Relaxed point defects in CdInPS (R3m)

Each is one defect in a periodic cell, named by the atoms that it adds and removes. Nearby atoms may have rearranged, and its site needn't be the most stable one. Unless it was free, the lattice is the bulk crystal's, which may come from another functional.

P in place of one S atom (Cd12In12P13S11, charge +1), loosely relaxed in r2SCAN+rVV10:
48
Lattice="-8.2957 2.3947 -6.7905 -2.0739 -8.3816 -6.7905 -10.3696 1.1974 6.7905" pbc="T T T"
P -10.366 -5.963 -11.12
In -10.393 -3.573 -10.328
S -10.421 -3.637 -7.799
S -6.179 -3.593 -7.781
S -14.582 -3.544 -7.758
S -4.157 -7.235 -7.738
S -8.381 -0.214 -7.559
Cd -16.613 -4.88 -6.865
Cd -12.52 -4.75 -6.885
Cd -8.297 -4.689 -6.895
Cd -4.197 -4.868 -6.796
Cd -14.485 -1.196 -6.769
Cd -10.5 -1.316 -6.735
P -12.581 -4.658 -4.372
P -8.217 -4.66 -4.379
P -16.55 -4.771 -4.333
P -4.166 -4.764 -4.281
P -14.564 -1.069 -4.258
P -12.485 2.436 -4.251
P -18.632 -1.175 -4.224
P -10.392 -1.171 -4.219
P -6.154 -1.132 -4.238
In -10.402 -5.483 -3.594
In -14.52 -6.012 -3.467
In -6.239 -5.949 -3.477
In -16.544 -2.405 -3.504
In -4.111 -2.384 -3.466
In -12.511 -2.296 -3.491
In -8.249 -2.301 -3.545
In -10.389 1.255 -3.533
In -6.188 1.278 -3.535
In -14.502 1.258 -3.302
P -10.373 -6.855 -1.5
S -12.467 -2.5 -0.968
S -8.266 -2.38 -0.957
S -10.406 1.206 -0.953
S -6.141 1.264 -0.962
S -4.157 -2.403 -0.94
S -14.372 1.033 -0.812
Cd -8.253 0.088 -0.526
Cd -18.661 3.478 -0.086
Cd -16.543 -0.037 0.025
Cd -4.134 -0.04 0.017
Cd -10.364 -3.277 0.108
Cd -12.351 -0.158 0.086
P -12.359 -0.04 2.593
P -8.304 0.301 3.39
In -10.345 -1.214 3.543

P in place of one S atom (Cd12In12P13S11, charge +3), loosely relaxed in r2SCAN+rVV10:
48
Lattice="-8.2957 2.3947 -6.7905 -2.0739 -8.3816 -6.7905 -10.3696 1.1974 6.7905" pbc="T T T"
P -9.653 -5.575 -11.571
In -10.336 -3.4 -10.317
S -10.417 -3.707 -7.824
S -4.328 -7.133 -7.749
S -14.654 -3.634 -7.707
S -6.232 -3.596 -7.723
S -8.342 -0.176 -7.747
Cd -8.299 -4.793 -6.853
Cd -10.487 -1.338 -6.886
Cd -12.542 -4.764 -6.828
Cd -6.203 -1.229 -6.786
Cd -16.654 -4.947 -6.738
P -18.934 -3.754 -6.497
P -4.153 -4.756 -4.273
P -12.393 -4.743 -4.274
P -8.194 -4.733 -4.299
P -14.462 -1.166 -4.284
P -10.3 -1.234 -4.348
P -6.194 -1.222 -4.269
P -12.438 2.47 -4.345
P -16.434 -4.74 -4.201
P -18.546 -1.087 -4.2
In -10.282 -5.936 -3.86
In -14.416 -5.992 -3.474
In -12.413 -2.362 -3.468
In -4.112 -2.377 -3.451
In -6.034 1.128 -3.526
In -14.472 1.207 -3.464
In -6.182 -5.967 -3.414
In -8.258 -2.374 -3.413
In -16.508 -2.346 -3.425
In -10.729 0.986 -3.382
S -10.346 1.21 -0.968
S -6.344 1.211 -1.033
S -8.404 -2.491 -0.916
S -12.48 -2.354 -0.949
S -4.206 -2.429 -0.938
S -14.5 1.141 -0.946
Cd -0.551 -0.313 -0.181
Cd -4.328 -0.032 -0.092
Cd -14.534 -3.555 0.001
Cd -6.289 -3.626 -0.013
Cd -8.321 -0.098 -0.035
Cd -12.42 0.011 0.026
Cd -10.538 -3.576 0.054
P -12.413 0.017 2.54
P -8.229 0.02 2.519
In -10.324 -1.108 3.319

P in place of one S atom (Cd12In12P13S11, charge +2, atomic moments summing to 0.6 μB), loosely relaxed in r2SCAN+rVV10:
48
Lattice="-8.2957 2.3947 -6.7905 -2.0739 -8.3816 -6.7905 -10.3696 1.1974 6.7905" pbc="T T T"
P -10.357 -5.942 -11.12
In -10.401 -3.559 -10.309
S -10.407 -3.623 -7.78
S -6.181 -3.597 -7.761
S -14.585 -3.545 -7.755
S -4.148 -7.224 -7.749
S -8.352 -0.18 -7.557
Cd -16.583 -4.896 -6.856
Cd -12.513 -4.745 -6.901
Cd -8.298 -4.699 -6.876
Cd -4.186 -4.861 -6.792
Cd -14.481 -1.196 -6.772
Cd -10.482 -1.295 -6.741
P -12.615 -4.645 -4.383
P -16.567 -4.77 -4.332
P -4.17 -4.762 -4.277
P -8.241 -4.668 -4.346
P -14.571 -1.085 -4.26
P -12.484 2.443 -4.262
P -18.621 -1.171 -4.213
P -10.39 -1.163 -4.225
P -6.159 -1.138 -4.237
In -10.453 -5.495 -3.644
In -14.547 -6.015 -3.476
In -6.242 -5.949 -3.473
In -16.555 -2.419 -3.481
In -4.119 -2.385 -3.463
In -12.509 -2.288 -3.491
In -8.257 -2.297 -3.54
In -10.398 1.252 -3.527
In -6.198 1.265 -3.528
In -14.482 1.222 -3.296
P -10.344 -6.895 -1.526
S -12.461 -2.501 -0.972
S -8.261 -2.391 -0.96
S -10.39 1.215 -0.957
S -6.131 1.268 -0.965
S -4.153 -2.405 -0.938
S -14.361 1.03 -0.811
Cd -8.24 0.077 -0.553
Cd -0.024 -0.097 -0.077
Cd -16.529 -0.04 0.029
Cd -4.129 -0.042 0.005
Cd -10.362 -3.239 0.124
Cd -12.334 -0.159 0.072
P -12.373 -0.034 2.579
P -8.285 0.277 3.394
In -10.385 -1.218 3.541

P in place of one S atom (Cd25In25P26S24, atomic moments summing to 0.6 μB), relaxed in r2SCAN+rVV10:
100
Lattice="10.3696 5.9869 -6.7905 10.3696 -5.9869 6.7905 0 -11.9737 -6.7905" pbc="T T T"
P 10.37 -5.987 -11.057
In 8.295 -7.183 -10.268
In 12.445 -7.179 -10.264
In 10.372 -3.595 -10.266
S 2.078 -10.771 -7.729
S 6.221 -10.764 -7.729
S 10.372 -10.773 -7.739
S 14.525 -10.763 -7.733
S 18.668 -10.775 -7.733
S 4.155 -7.187 -7.731
S 8.296 -7.186 -7.743
S 12.442 -7.184 -7.737
S 16.591 -7.186 -7.73
S 6.222 -3.586 -7.741
S 10.369 -3.59 -7.739
S 14.512 -3.589 -7.728
S 8.305 0.002 -7.733
S 12.447 0.003 -7.728
S 10.372 3.598 -7.732
Cd 4.15 -11.967 -6.794
Cd 8.296 -11.954 -6.784
Cd 16.593 -11.967 -6.795
Cd 12.448 -11.946 -6.781
Cd 6.226 -8.376 -6.785
Cd 10.366 -8.383 -6.803
Cd 14.515 -8.375 -6.791
Cd 4.16 -4.795 -6.793
Cd 8.291 -4.792 -6.814
Cd 12.436 -4.793 -6.794
Cd 16.583 -4.794 -6.796
Cd 6.233 -1.2 -6.788
Cd 10.373 -1.201 -6.792
P 4.151 -11.973 -4.264
P 8.298 -11.974 -4.256
P 12.443 -11.964 -4.253
P 16.589 -11.975 -4.266
P 2.077 -8.38 -4.267
P 6.226 -8.38 -4.253
P 10.37 -8.368 -4.28
P 14.513 -8.376 -4.261
P 18.665 -8.384 -4.268
P 4.15 -4.783 -4.26
P 8.296 -4.781 -4.294
P 12.431 -4.79 -4.268
P 16.583 -4.79 -4.263
P 6.23 -1.196 -4.257
P 10.376 -1.198 -4.263
P 14.514 -1.194 -4.263
P 8.296 2.394 -4.266
P 12.442 2.399 -4.266
In 6.226 -13.171 -3.468
In 10.373 -13.161 -3.45
In 14.513 -13.171 -3.469
In 4.149 -9.582 -3.467
In 8.308 -9.58 -3.466
In 12.433 -9.57 -3.455
In 16.587 -9.581 -3.476
In 2.072 -5.99 -3.466
In 6.231 -5.987 -3.463
In 18.669 -5.994 -3.471
In 16.592 -2.397 -3.467
In 6.22 1.202 -3.465
In 10.371 1.198 -3.471
In 14.518 1.206 -3.468
In 10.34 -5.999 -3.378
In 14.501 -5.992 -3.445
In 4.158 -2.396 -3.446
In 8.305 -2.407 -3.448
In 12.442 -2.409 -3.441
S 10.372 -13.152 -0.921
S 8.281 -9.592 -0.941
S 12.469 -9.586 -0.932
S 6.233 -5.99 -0.939
P 10.394 -5.96 -0.908
S 14.53 -5.991 -0.922
S 4.16 -2.394 -0.921
S 8.296 -2.363 -0.93
S 12.463 -2.351 -0.923
S 16.598 -2.389 -0.94
Cd 8.299 -14.367 -0.01
Cd 12.444 -14.365 -0.008
Cd 10.376 -10.751 -0.008
Cd 4.154 -7.182 -0.004
Cd 8.362 -7.17 -0.041
Cd 12.4 -7.164 -0.009
Cd 2.075 -3.586 -0.005
Cd 6.242 -3.591 -0.001
Cd 10.381 -3.623 -0.03
Cd 14.515 -3.587 -0.005
Cd 18.67 -3.588 -0.005
P 10.37 -10.762 2.527
P 8.294 -7.174 2.517
P 12.47 -7.181 2.536
P 6.228 -3.593 2.531
P 10.376 -3.56 2.522
P 14.514 -3.593 2.526
In 10.379 -8.362 3.319
In 8.318 -4.778 3.315
In 12.429 -4.784 3.319
Cd 10.372 -5.981 6.784
